Relaxed crystal structures

ScI3 (R-3c), relaxed in r2SCAN:
{"group": "R-3c", "cell": {"a": 7.262, "c": 19.715}, "sites": [["Sc", "6b", 0, 0, 0], ["I", "18e", 0.3429, 0, 0.25]]}

YI3 (R-3c), relaxed in r2SCAN:
{"group": "R-3c", "cell": {"a": 7.533, "c": 20.666}, "sites": [["Y", "6b", 0, 0, 0], ["I", "18e", 0.3356, 0, 0.25]]}

LuI3 (R-3c), relaxed in r2SCAN:
{"group": "R-3c", "cell": {"a": 7.428, "c": 20.299}, "sites": [["Lu", "6b", 0, 0, 0], ["I", "18e", 0.3386, 0, 0.25]]}

InH3 (R-3c), relaxed in r2SCAN:
{"group": "R-3c", "cell": {"a": 5.008, "c": 13.292}, "sites": [["In", "6b", 0, 0, 0], ["H", "18e", 0.3777, 0, 0.25]]}

LaI3 (R-3c), relaxed in r2SCAN:
{"group": "R-3c", "cell": {"a": 7.801, "c": 21.705}, "sites": [["La", "6b", 0, 0, 0], ["I", "18e", 0.3285, 0, 0.25]]}

ScBr3 (R-3c), relaxed in r2SCAN:
{"group": "R-3c", "cell": {"a": 6.674, "c": 18.155}, "sites": [["Sc", "6b", 0, 0, 0], ["Br", "18e", 0.3453, 0, 0.25]]}

SbF3 (Pm-3m), relaxed in r2SCAN:
{"group": "Pm-3m", "cell": {"a": 4.397}, "sites": [["Sb", "1a", 0, 0, 0], ["F", "3d", 0.5, 0, 0]]}

SbBr3 (R-3c), relaxed in r2SCAN:
{"group": "R-3c", "cell": {"a": 6.901, "c": 19.263}, "sites": [["Sb", "6b", 0, 0, 0], ["Br", "18e", 0.3285, 0, 0.25]]}

BiCl3 (C2/m), relaxed in r2SCAN:
{"group": "C2/m", "cell": {"a": 7.069, "b": 12.19, "c": 6.624, "beta": 110.19}, "sites": [["Bi", "4g", 0, 0.1665, 0], ["Cl", "4i", 0.2172, 0, 0.2506], ["Cl", "8j", 0.2406, 0.1792, 0.7541]]}
